Relaxed structures from a DFT study of the ligand transfer F* + BCl3 → Cl* + BFCl2, which hands Cl to a top Sn atom (originally bonded to 6 F) on SnF4(001)

They can include metastable forms and reference structures, such as a clean host or a free molecule. Learned potentials proposed many of the starting structures, and made any amorphous part.

A slab (BCl3F120Sn30), relaxed in r2SCAN+rVV10 with the first 40 atoms held:
154
Lattice="12.8433 0 0 0.0001 12.8432 0 0 0 27.5" pbc="T T F"
F 6.421 -0.001 6
F 2.568 1.284 6
F 11.558 2.568 6
F 7.705 3.852 6
F 3.853 5.136 6
F 0 6.421 6
F 8.99 7.705 6
F 5.137 8.99 6
F 1.284 10.274 6
F 10.274 11.558 6
Sn 6.421 -0.001 7.871
F 4.495 0.642 7.851
F 10.916 0.641 7.852
Sn 2.568 1.284 7.872
F 0.641 1.926 7.852
F 7.064 1.926 7.851
Sn 11.558 2.568 7.872
F 3.21 3.21 7.852
F 9.632 3.211 7.852
Sn 7.705 3.852 7.871
F 5.779 4.495 7.852
F 12.201 4.494 7.852
Sn 3.852 5.137 7.871
F 1.926 5.779 7.852
F 8.348 5.779 7.852
Sn -0.001 6.421 7.871
F 4.495 7.063 7.851
F 10.916 7.063 7.852
Sn 8.99 7.705 7.872
F 0.642 8.347 7.852
F 7.063 8.348 7.852
Sn 5.137 8.989 7.871
F 3.21 9.632 7.852
F 9.633 9.632 7.852
Sn 1.284 10.274 7.872
F 5.779 10.916 7.852
F 12.201 10.916 7.852
Sn 10.274 11.558 7.872
F 1.927 12.2 7.852
F 8.348 12.2 7.852
F 6.42 0 9.761
F 2.568 1.284 9.761
F 8.991 1.286 9.826
F 5.137 2.567 9.813
F 11.559 2.568 9.761
F 1.284 3.854 9.815
F 7.705 3.853 9.761
F 3.853 5.136 9.761
F 10.273 5.135 9.819
F 6.423 6.422 9.816
F 12.842 6.421 9.761
F 2.568 7.704 9.815
F 8.99 7.705 9.761
F 5.138 8.99 9.761
F 11.558 8.992 9.813
F 1.283 10.274 9.761
F 7.707 10.272 9.818
F 3.852 11.561 9.811
F 10.275 11.558 9.761
F 12.842 12.841 9.814
Sn -0.001 0 11.704
F 4.501 0.64 11.709
F 10.916 0.642 11.709
Sn 8.99 1.283 11.717
F 0.634 1.929 11.702
F 7.064 1.928 11.707
Sn 5.138 2.569 11.703
F 3.211 3.212 11.704
F 9.633 3.209 11.713
Sn 1.284 3.853 11.705
F 5.782 4.494 11.707
F 12.2 4.491 11.708
Sn 10.274 5.136 11.709
F 1.925 5.779 11.705
F 8.346 5.774 11.709
Sn 6.422 6.422 11.706
F 4.495 7.063 11.704
F 10.916 7.063 11.703
Sn 2.569 7.705 11.705
F 0.642 8.347 11.702
F 7.063 8.348 11.708
Sn 11.559 8.989 11.702
F 3.216 9.63 11.697
F 9.633 9.635 11.71
Sn 7.706 10.275 11.708
F 5.78 10.918 11.704
F 12.195 10.918 11.713
Sn 3.852 11.558 11.7
F 1.926 12.201 11.702
F 8.349 12.201 11.701
F 12.84 0.004 13.593
F 2.549 1.293 13.63
F 8.988 1.285 13.608
F 5.141 2.567 13.592
F 1.28 3.852 13.595
F 3.848 5.142 13.646
F 10.276 5.136 13.599
F 6.419 6.418 13.596
F 12.842 6.42 13.647
F 2.57 7.704 13.594
F 8.988 7.699 13.644
F 11.558 8.989 13.591
F 1.313 10.263 13.628
F 7.701 10.275 13.597
F 3.862 11.559 13.59
F 11.544 2.559 13.671
F 7.716 3.837 13.667
F 5.131 8.989 13.652
F 10.228 11.593 13.668
F 6.474 12.84 13.651
Sn 6.421 0.001 15.539
F 4.497 0.648 15.487
Sn 2.57 1.284 15.52
F 3.204 3.212 15.548
F 5.774 4.49 15.543
Sn 3.851 5.138 15.536
Sn 12.841 6.423 15.537
Sn 8.989 7.707 15.534
F 0.648 8.346 15.549
Sn 5.138 8.991 15.541
F 9.613 9.635 15.534
Sn 1.285 10.275 15.519
F 12.21 10.919 15.472
F 1.933 12.2 15.538
F 10.906 0.643 15.607
F 0.64 1.919 15.569
F 7.071 1.922 15.592
Sn 11.558 2.568 15.561
F 9.63 3.211 15.604
Sn 7.704 3.855 15.556
F 12.198 4.496 15.559
F 1.924 5.778 15.56
F 8.355 5.779 15.556
F 4.491 7.066 15.568
F 10.917 7.071 15.558
F 7.059 8.337 15.554
F 3.214 9.637 15.571
F 5.793 10.916 15.55
Sn 10.279 11.555 15.556
F 8.345 12.196 15.674
F 6.277 0.015 17.409
F 2.6 1.27 17.391
F 11.586 2.589 17.432
F 7.669 3.903 17.425
F 3.855 5.128 17.408
F 12.84 6.426 17.409
F 8.989 7.718 17.406
F 5.151 9.001 17.413
F 1.254 10.29 17.39
F 10.416 11.441 17.416
Cl 9.025 1.155 18.707
Cl 8.036 11.261 19.542
B 7.886 0.151 19.583
Cl 6.651 0.904 20.542
